Relaxed crystal structures

EuPtIn (Pnma), relaxed in r2SCAN:
{"group": "Pnma", "cell": {"a": 7.399, "b": 4.48, "c": 8.456}, "sites": [["Eu", "4c", 0.0342, 0.25, 0.679], ["Pt", "4c", 0.2684, 0.25, 0.3784], ["In", "4c", 0.146, 0.25, 0.0648]]}

EuPt5InP2 (P4/mmm), relaxed in r2SCAN:
{"group": "P4/mmm", "cell": {"a": 4.115, "c": 8.836}, "sites": [["Eu", "1a", 0, 0, 0], ["P", "2h", 0.5, 0.5, 0.129], ["Pt", "4i", 0, 0.5, 0.2704], ["In", "1b", 0, 0, 0.5], ["Pt", "1d", 0.5, 0.5, 0.5]]}

EuRh5InAs2 (P4/mmm), relaxed in PBE:
{"group": "P4/mmm", "cell": {"a": 4.168, "c": 8.892}, "sites": [["Eu", "1a", 0, 0, 0], ["As", "2h", 0.5, 0.5, 0.1504], ["Rh", "4i", 0, 0.5, 0.2869], ["In", "1b", 0, 0, 0.5], ["Rh", "1d", 0.5, 0.5, 0.5]]}

EuRh5InAs2 (P4/mmm), relaxed in r2SCAN:
{"group": "P4/mmm", "cell": {"a": 4.144, "c": 8.805}, "sites": [["Eu", "1a", 0, 0, 0], ["As", "2h", 0.5, 0.5, 0.1512], ["Rh", "4i", 0, 0.5, 0.2883], ["In", "1b", 0, 0, 0.5], ["Rh", "1d", 0.5, 0.5, 0.5]]}

EuAu2InO4 (P2/m), relaxed in r2SCAN:
{"group": "P2/m", "cell": {"a": 6.1, "b": 3.515, "c": 6.386, "beta": 109.05}, "sites": [["Eu", "1a", 0, 0, 0], ["In", "1e", 0.5, 0.5, 0], ["Au", "1g", 0.5, 0, 0.5], ["Au", "1f", 0, 0.5, 0.5], ["O", "2m", 0.4092, 0, 0.1673], ["O", "2n", 0.8704, 0.5, 0.166]]}

EuNi5InAs2 (P4/mmm), relaxed in PBE:
{"group": "P4/mmm", "cell": {"a": 4.092, "c": 8.314}, "sites": [["Eu", "1a", 0, 0, 0], ["As", "2h", 0.5, 0.5, 0.1721], ["Ni", "4i", 0, 0.5, 0.3022], ["In", "1b", 0, 0, 0.5], ["Ni", "1d", 0.5, 0.5, 0.5]]}

EuNi5InAs2 (P4/mmm), relaxed in r2SCAN:
{"group": "P4/mmm", "cell": {"a": 3.834, "c": 9.393}, "sites": [["Eu", "1a", 0, 0, 0], ["As", "2h", 0.5, 0.5, 0.1751], ["Ni", "4i", 0, 0.5, 0.3096], ["In", "1b", 0, 0, 0.5], ["Ni", "1d", 0.5, 0.5, 0.5]]}
